Relaxed structures: P-3m1 Tm2O2S(0001) on Fd-3m Si(100)

6 cells of Tm2O2S(0001) on 5 of Si(100), with [11-20] along [011]; the film is strained by +3.6% and −0.3% in the plane and −1.2% along its normal. The learned potential PET-MAD placed the film on the substrate, for up to three pairs of terminations. DFT then relaxed up to 6 Å on each side of the interface, with the rest of the substrate held and the rest of the film rigid, and the same atoms of each slab alone.

The interface (10 H, 36 O, 18 S, 85 Si and 36 Tm atoms), relaxed in r2SCAN+rVV10:
185
Lattice="3.8403 0 0 0 19.2015 0 0 0 56" pbc="T T F"
H 1.923 1.659 6.607
H 1.923 5.5 6.607
H 1.923 9.34 6.607
H 1.923 13.18 6.607
H 1.923 17.021 6.607
H 1.915 3.691 7.757
H 1.915 7.531 7.757
H 1.915 11.371 7.757
H 1.915 15.211 7.757
H 1.915 19.052 7.757
Si 1.92 2.223 7.981
Si 1.92 6.063 7.981
Si 1.92 9.904 7.981
Si 1.92 13.744 7.981
Si 1.92 17.584 7.981
Si 3.839 1.895 9.272
Si 3.839 5.736 9.272
Si 3.839 9.576 9.272
Si 3.839 13.416 9.272
Si 3.839 17.257 9.272
Si 0 3.818 10.629
Si 0 7.658 10.629
Si 0 11.498 10.629
Si 0 15.339 10.629
Si 0 19.179 10.629
Si 1.92 0.002 11.985
Si 1.92 3.842 11.985
Si 1.92 7.683 11.985
Si 1.92 11.523 11.985
Si 1.92 15.363 11.985
Si 1.92 1.92 13.339
Si 1.92 5.76 13.339
Si 1.92 9.601 13.339
Si 1.92 13.441 13.339
Si 1.92 17.281 13.339
Si 0 1.92 14.697
Si 0 5.76 14.697
Si 0 9.601 14.697
Si 0 13.441 14.697
Si 0 17.281 14.697
Si 0 0 16.055
Si 0 3.84 16.055
Si 0 7.681 16.055
Si 0 11.521 16.055
Si 0 15.361 16.055
Si 1.92 0 17.413
Si 1.92 3.84 17.413
Si 1.92 7.681 17.413
Si 1.92 11.521 17.413
Si 1.92 15.361 17.413
Si 1.92 1.92 18.77
Si 1.92 5.76 18.77
Si 1.92 9.601 18.77
Si 1.92 13.441 18.77
Si 1.92 17.281 18.77
Si 0 1.92 20.128
Si 0 5.76 20.128
Si 0 9.601 20.128
Si 0 13.441 20.128
Si 0 17.281 20.128
Si 0 0 21.486
Si 0 3.84 21.486
Si 0 7.681 21.486
Si 0 11.521 21.486
Si 0 15.361 21.486
Si 1.92 0 22.844
Si 1.92 3.84 22.844
Si 1.92 7.681 22.844
Si 1.92 11.521 22.844
Si 1.92 15.361 22.844
Si 1.92 1.92 24.201
Si 1.92 5.76 24.201
Si 1.92 9.601 24.201
Si 1.92 13.441 24.201
Si 1.92 17.281 24.201
Si 3.836 17.262 25.547
Si 0.011 1.89 25.57
Si 0.011 5.746 25.615
Si 3.829 9.642 25.554
Si 3.834 13.468 25.558
Si 0.112 7.745 26.913
Si 3.758 11.566 26.915
Si 3.753 15.376 26.939
Si 0.095 19.146 26.918
Si 3.784 3.776 26.984
Si 2.053 7.831 28.278
Si 1.818 11.693 28.272
Si 1.809 15.46 28.306
Si 2.046 19.169 28.278
Si 1.833 3.722 28.386
Si 2.226 5.802 29.369
Si 1.919 9.826 29.627
Si 2.368 1.748 29.721
Si 2.036 13.583 29.657
Si 1.674 17.329 29.725
O 1.418 1.143 31.169
O 2.74 10.249 31.179
O 1.091 13.573 31.191
O 2.691 16.93 31.154
O 0.891 7.199 31.649
O 2.883 4.077 31.714
Tm 3.335 19.14 31.652
Tm 0.78 15.809 31.824
Tm 2.999 12.481 31.909
Tm 0.949 3.159 32.051
Tm 2.845 6.178 32.071
Tm 0.812 9.214 32.056
S 2.856 14.691 33.617
S 0.971 17.884 33.627
S 2.988 1.814 33.749
S 0.997 11.513 33.691
S 0.973 5.114 33.929
S 2.81 8.358 33.859
Tm 2.898 16.844 35.533
Tm 0.991 0.817 35.559
Tm 2.904 4.019 35.592
Tm 0.955 7.232 35.611
Tm 2.886 10.44 35.594
Tm 0.967 13.643 35.557
O 0.994 2.943 36.133
O 0.961 9.432 36.137
O 2.89 12.618 36.094
O 0.972 15.786 36.078
O 2.904 18.95 36.109
O 2.884 6.197 36.156
O 0.973 0.804 37.782
O 2.893 4.004 37.782
O 0.973 7.204 37.782
O 2.893 10.405 37.782
O 0.973 13.605 37.782
O 2.893 16.805 37.782
Tm 0.974 2.963 38.328
Tm 2.894 6.163 38.328
Tm 0.974 9.364 38.328
Tm 2.894 12.564 38.328
Tm 0.974 15.764 38.328
Tm 2.894 18.964 38.328
S 2.893 1.894 40.145
S 0.973 5.094 40.145
S 2.893 8.294 40.145
S 0.973 11.494 40.145
S 2.893 14.694 40.145
S 0.973 17.895 40.145
Tm 0.974 0.824 41.96
Tm 2.894 4.024 41.96
Tm 0.974 7.224 41.96
Tm 2.894 10.425 41.96
Tm 0.974 13.625 41.96
Tm 2.894 16.825 41.96
O 0.974 2.984 42.507
O 2.894 6.184 42.507
O 0.974 9.384 42.507
O 2.894 12.585 42.507
O 0.974 15.785 42.507
O 2.894 18.985 42.507
O 0.973 0.804 44.176
O 2.893 4.004 44.176
O 0.973 7.204 44.176
O 2.893 10.405 44.176
O 0.973 13.605 44.176
O 2.893 16.805 44.176
Tm 0.971 2.963 44.776
Tm 2.891 6.163 44.776
Tm 0.971 9.363 44.776
Tm 2.891 12.563 44.776
Tm 0.971 15.764 44.776
Tm 2.891 18.964 44.776
S 2.892 1.893 46.652
S 0.972 5.093 46.652
S 2.892 8.293 46.652
S 0.972 11.494 46.652
S 2.892 14.694 46.652
S 0.972 17.894 46.652
Tm 0.974 0.819 48.536
Tm 2.894 4.019 48.536
Tm 0.974 7.22 48.536
Tm 2.894 10.42 48.536
Tm 0.974 13.62 48.536
Tm 2.894 16.82 48.536
O 0.975 2.969 49.132
O 2.895 6.169 49.132
O 0.975 9.369 49.132
O 2.895 12.57 49.132
O 0.975 15.77 49.132
O 2.895 18.97 49.132

The strained slab of P-3m1 Tm2O2S(0001) alone (36 O, 18 S and 36 Tm atoms), relaxed in r2SCAN+rVV10:
90
Lattice="3.8403 0 0 0 19.2015 0 0 0 32" pbc="T T F"
O 0.984 0.859 7.23
O 2.904 4.059 7.23
O 0.984 7.259 7.23
O 2.904 10.459 7.23
O 0.984 13.659 7.23
O 2.904 16.86 7.23
Tm 0.984 3 7.795
Tm 2.904 6.2 7.795
Tm 0.984 9.4 7.795
Tm 2.904 12.6 7.795
Tm 0.984 15.801 7.795
Tm 2.904 19.001 7.795
S 2.904 1.927 9.62
S 0.984 5.128 9.62
S 2.904 8.328 9.62
S 0.984 11.528 9.62
S 2.904 14.729 9.62
S 0.984 17.929 9.62
Tm 0.984 0.853 11.445
Tm 2.904 4.053 11.445
Tm 0.984 7.253 11.445
Tm 2.904 10.453 11.445
Tm 0.984 13.653 11.445
Tm 2.904 16.854 11.445
O 0.984 3.008 11.993
O 2.904 6.208 11.993
O 0.984 9.409 11.993
O 2.904 12.609 11.993
O 0.984 15.809 11.993
O 2.904 19.009 11.993
O 0.984 0.825 13.66
O 2.904 4.026 13.66
O 0.984 7.226 13.66
O 2.904 10.426 13.66
O 0.984 13.626 13.66
O 2.904 16.827 13.66
Tm 0.984 2.985 14.205
Tm 2.904 6.185 14.205
Tm 0.984 9.385 14.205
Tm 2.904 12.585 14.205
Tm 0.984 15.786 14.205
Tm 2.904 18.986 14.205
S 2.904 1.915 16.022
S 0.984 5.115 16.022
S 2.904 8.316 16.022
S 0.984 11.516 16.022
S 2.904 14.716 16.022
S 0.984 17.916 16.022
Tm 0.985 0.845 17.837
Tm 2.905 4.046 17.837
Tm 0.985 7.246 17.837
Tm 2.905 10.446 17.837
Tm 0.985 13.646 17.837
Tm 2.905 16.847 17.837
O 0.985 3.005 18.384
O 2.905 6.206 18.384
O 0.985 9.406 18.384
O 2.905 12.606 18.384
O 0.985 15.806 18.384
O 2.905 19.007 18.384
O 0.984 0.825 20.054
O 2.904 4.026 20.054
O 0.984 7.226 20.054
O 2.904 10.426 20.054
O 0.984 13.626 20.054
O 2.904 16.827 20.054
Tm 0.982 2.984 20.653
Tm 2.902 6.185 20.653
Tm 0.982 9.385 20.653
Tm 2.902 12.585 20.653
Tm 0.982 15.785 20.653
Tm 2.902 18.986 20.653
S 2.903 1.915 22.529
S 0.983 5.115 22.529
S 2.903 8.315 22.529
S 0.983 11.515 22.529
S 2.903 14.716 22.529
S 0.983 17.916 22.529
Tm 0.984 0.841 24.413
Tm 2.904 4.041 24.413
Tm 0.984 7.241 24.413
Tm 2.904 10.441 24.413
Tm 0.984 13.642 24.413
Tm 2.904 16.842 24.413
O 0.986 2.99 25.009
O 2.906 6.191 25.009
O 0.986 9.391 25.009
O 2.906 12.591 25.009
O 0.986 15.791 25.009
O 2.906 18.992 25.009
